Relaxed surfaces of GeI2 (R-3m)

Miller indices refer to the conventional cell with roughly a = 4.2 Å, c = 40.7 Å. A slab's termination, or an adsorbate's site, needn't be the most stable one. Unless it was free, the lattice is the bulk crystal's, which may come from another functional.

A (0001) slab (2 Ge and 4 I atoms), relaxed in r2SCAN+rVV10 with the first 2 atoms held:
6
Lattice="4.2367 0 0 -2.1184 3.6691 0 0 0 24.7187" pbc="T T F"
I 2.118 1.223 10.679
I 0 2.446 14.042
I 0 0 7.189
Ge 0 2.446 8.932
Ge 0 0 15.788
I 2.118 1.223 17.53

A (10-14) slab (10 Ge and 20 I atoms), relaxed in r2SCAN+rVV10:
30
Lattice="4.2367 0 0 0 14.643 0 0 0 31.6003" pbc="T T F"
I 0 0.017 7.199
I 0 4.097 8.347
Ge 2.118 13.639 8.858
Ge 2.118 5.936 8.996
I 0 8.225 9.53
I 2.118 1.185 10.557
I 0 12.197 10.708
I 2.118 5.269 11.685
Ge 0 7.447 12.269
Ge 0 14.502 12.356
I 2.118 9.4 12.911
I 0 2.468 14.077
I 2.118 13.381 14.096
I 0 6.504 15.234
Ge 2.118 1.226 15.8
Ge 2.118 8.547 15.8
I 0 10.59 16.366
I 2.118 3.714 17.505
I 0 14.627 17.523
I 2.118 7.695 18.69
Ge 0 2.593 19.245
Ge 0 9.648 19.332
I 2.118 11.826 19.915
I 0 4.897 20.893
I 2.118 1.267 21.043
I 0 8.87 22.07
Ge 2.118 11.158 22.605
Ge 2.118 3.456 22.742
I 0 12.997 23.254
I 0 2.434 24.401

A (10-17) slab (10 Ge and 20 I atoms), relaxed in r2SCAN+rVV10 with the first 13 atoms held:
30
Lattice="4.2367 0 0 -2.1184 16.2413 0 0 0 30.6949" pbc="T T F"
Ge 0 14.307 12.229
I 2.118 0.858 13.376
I 2.118 5.005 13.682
Ge 0 7.154 13.788
I 2.118 9.302 13.895
I 2.118 13.449 14.201
Ge 0 0 15.347
I 0 2.792 16.494
I 0 6.939 16.8
Ge 2.118 9.088 16.906
I 0 11.236 17.013
I 0 15.383 17.319
Ge 2.118 1.934 18.465
I -0.002 13.444 7.186
Ge 2.116 12.714 9.003
I 2.117 15.218 10.229
I -0.002 3.124 10.643
Ge 2.118 5.081 10.879
I 0.002 7.362 10.89
I -0.001 11.666 11.069
I 2.12 4.594 19.608
I 2.117 8.794 19.927
Ge 0 10.851 20.126
I 2.12 13.095 20.236
I 0.001 1.056 20.47
Ge 0.002 3.577 21.676
I 0.001 10.668 22.961
Ge 2.12 13.009 23.009
I 0.001 14.945 23.256
I 2.12 2.904 23.515

A (0 1 -1 11) slab (10 Ge and 20 I atoms), relaxed in r2SCAN+rVV10 with the first 18 atoms held:
30
Lattice="4.2367 0 0 2.1184 19.2737 0 0 0 31.2001" pbc="T T F"
I 2.118 4.167 11.956
I 4.237 13.378 12.395
Ge 2.118 15.498 12.753
I 4.237 17.618 13.112
I 4.237 7.555 13.551
Ge 4.237 4.58 14.067
I 4.237 1.606 14.584
I 2.118 10.816 15.022
Ge 4.237 12.937 15.381
I 2.118 15.057 15.739
I 2.118 4.994 16.178
Ge 2.118 2.019 16.694
I 4.237 18.318 17.211
I 4.237 8.255 17.65
Ge 2.118 10.375 18.008
I 4.237 12.496 18.367
I 4.237 2.432 18.805
Ge 2.118 18.732 19.322
I 4.237 18.372 7.194
Ge 4.237 1.407 7.655
I 2.118 3.339 7.838
I 4.237 6.646 9.401
I 2.118 15.883 9.756
Ge 4.237 17.938 9.99
I 4.237 0.872 10.381
Ge 2.118 6.922 11.354
I 2.118 15.904 19.915
I 4.237 19.204 21.465
Ge 4.236 16.503 22.15
I 2.118 16.841 24.079

A (0001) slab (4 Ge and 8 I atoms), relaxed in r2SCAN+rVV10 with the first 6 atoms held:
12
Lattice="4.2367 0 0 -2.1184 3.6691 0 0 0 38.5203" pbc="T T F"
I 0 2.446 14.042
Ge 0 0 15.81
I 2.118 1.223 17.579
I 0 2.446 20.942
Ge 2.118 1.223 22.711
I 0 0 24.48
I 0 0 7.189
Ge 0 2.446 8.932
I 2.118 1.223 10.679
I 2.118 1.223 27.843
Ge 0 2.446 29.589
I 0 0 31.332
